Relaxed structures: P6/mmm YGa2(0001) on P-62m Yb3Si5(10-10)

2 cells of YGa2(0001) on 1 of Yb3Si5(10-10), with [11-20] along [0001]; the film is strained by +0.8% and −5.0% in the plane and +2.5% along its normal. The learned potential PET-MAD placed the film on the substrate, for up to three pairs of terminations. DFT then relaxed up to 6 Å on each side of the interface, with the rest of the substrate held and the rest of the film rigid, and the same atoms of each slab alone.

The interface (12 Ga, 10 Si, 6 Y and 6 Yb atoms), relaxed in r2SCAN+rVV10:
34
Lattice="4.1975 0 0 0 6.8519 0 0 0 35.84" pbc="T T F"
Si 2.098 2.353 6.716
Yb 0.002 4.483 6.857
Yb 0.002 1.076 8.674
Si 2.099 3.31 8.793
Si 2.1 5.651 8.754
Yb 0.001 4.519 10.836
Si 2.099 6.833 10.787
Si 2.099 2.296 10.911
Yb 0.001 1.063 12.696
Si 2.1 5.482 12.736
Si 2.1 2.543 14.415
Si 2.099 0.09 14.611
Yb 0.001 4.709 14.785
Yb 0.001 1.32 16.194
Si 2.1 3.396 16.734
Si 2.1 5.914 16.774
Y 0.001 4.602 18.569
Y 2.1 1.19 18.876
Ga 0.001 2.341 20.605
Ga 2.1 5.701 20.659
Ga 0.001 6.823 20.912
Ga 2.1 3.401 21.068
Y 2.1 1.09 22.9
Y 0.001 4.548 22.924
Ga 0 2.274 24.983
Ga 2.1 3.369 24.996
Ga 2.099 5.7 24.983
Ga 0.001 6.795 24.996
Y 2.102 1.106 27.067
Y 0.004 4.532 27.067
Ga 4.196 2.27 28.976
Ga 2.097 3.365 28.976
Ga 2.097 5.696 28.976
Ga 4.196 6.791 28.976

The strained slab of P6/mmm YGa2(0001) alone (12 Ga and 6 Y atoms), relaxed in r2SCAN+rVV10:
18
Lattice="4.1975 0 0 0 6.8519 0 0 0 24" pbc="T T F"
Y 2.101 1.162 6.885
Y 0.002 4.588 6.888
Ga 0.002 2.307 8.778
Ga 2.1 5.732 8.778
Ga 2.1 3.4 9.019
Ga 0.001 6.827 9.015
Y 2.1 1.129 11.012
Y 0.002 4.557 11.013
Ga 0.002 2.295 13.076
Ga 2.101 3.39 13.089
Ga 2.101 5.721 13.076
Ga 0.002 6.816 13.089
Y 2.104 1.127 15.16
Y 0.005 4.553 15.16
Ga 4.197 2.292 17.07
Ga 2.099 3.386 17.069
Ga 2.098 5.718 17.07
Ga 0 6.812 17.069

The interface (12 Ga, 10 Si, 6 Y and 6 Yb atoms), relaxed in r2SCAN+rVV10:
34
Lattice="4.1975 0 0 0 6.8519 0 0 0 35.84" pbc="T T F"
Yb 0.003 1.116 6.631
Si 2.102 3.359 6.658
Si 2.099 5.687 6.693
Yb 0.002 4.531 8.739
Si 2.099 6.84 8.728
Si 2.102 2.329 8.762
Yb 4.197 1.177 10.738
Si 2.099 5.618 10.744
Si 2.099 2.491 12.424
Si 2.099 0.137 12.674
Yb 0 4.721 12.74
Yb 0 1.278 14.617
Si 2.099 3.445 14.569
Si 2.099 5.858 14.768
Yb 0 4.559 16.219
Si 2.099 2.606 16.81
Y 0 1.551 18.614
Y 2.099 4.858 18.84
Ga 2.099 0.37 20.563
Ga 0 3.758 20.661
Ga 0 6.12 20.938
Ga 2.099 2.667 21.038
Y 0 1.525 22.913
Y 2.099 4.976 22.887
Ga 2.099 0.364 24.987
Ga 2.099 2.695 24.974
Ga 0 3.79 24.987
Ga 0 6.121 24.974
Y 0.003 1.527 27.058
Y 2.102 4.953 27.058
Ga 2.096 0.36 28.967
Ga 2.096 2.692 28.967
Ga 4.195 3.786 28.967
Ga 4.195 6.117 28.967

The interface (12 Ga, 10 Si, 6 Y and 6 Yb atoms), relaxed in r2SCAN+rVV10:
34
Lattice="4.1975 0 0 0 6.8519 0 0 0 35.84" pbc="T T F"
Si 2.098 2.353 6.676
Yb 0.002 4.483 6.817
Yb 0.002 1.076 8.634
Si 2.1 5.651 8.714
Si 2.099 3.31 8.753
Si 2.099 6.833 10.747
Yb 0.001 4.519 10.796
Si 2.099 2.296 10.87
Yb 0.013 1.038 12.653
Si 2.086 5.494 12.713
Si 2.119 2.457 14.374
Si 2.152 0.082 14.592
Yb 4.178 4.646 14.747
Yb 0.057 1.178 16.416
Si 2.103 3.348 16.548
Si 2.041 5.756 16.607
Ga 0.486 3.423 18.562
Ga 2.625 6.848 18.742
Ga 2.597 2.333 18.868
Ga 0.525 5.748 18.851
Y 0.527 1.182 20.741
Y 2.629 4.599 20.795
Ga 2.629 0.05 22.711
Ga 0.523 3.453 22.659
Ga 0.532 5.794 22.969
Ga 2.623 2.372 23.058
Y 0.526 1.237 24.926
Y 2.624 4.663 24.926
Ga 2.623 0.07 27.024
Ga 2.623 2.402 27.014
Ga 0.525 3.496 27.024
Ga 0.525 5.828 27.014
Y 0.518 1.235 28.993
Y 2.617 4.661 28.993

The strained slab of P6/mmm YGa2(0001) alone (12 Ga and 6 Y atoms), relaxed in r2SCAN+rVV10:
18
Lattice="4.1975 0 0 0 6.8519 0 0 0 24" pbc="T T F"
Ga 2.642 0.083 6.98
Ga 2.642 2.416 6.966
Ga 0.543 3.51 6.982
Ga 0.543 5.842 6.961
Y 0.543 1.245 8.824
Y 2.642 4.673 8.824
Ga 2.642 2.398 10.83
Ga 0.543 5.824 10.832
Ga 2.642 0.066 11.101
Ga 0.543 3.492 11.101
Y 0.543 1.205 13.023
Y 2.642 4.631 13.023
Ga 2.641 0.038 15.12
Ga 2.641 2.37 15.111
Ga 0.542 3.464 15.12
Ga 0.542 5.796 15.111
Y 0.536 1.204 17.09
Y 2.635 4.629 17.09
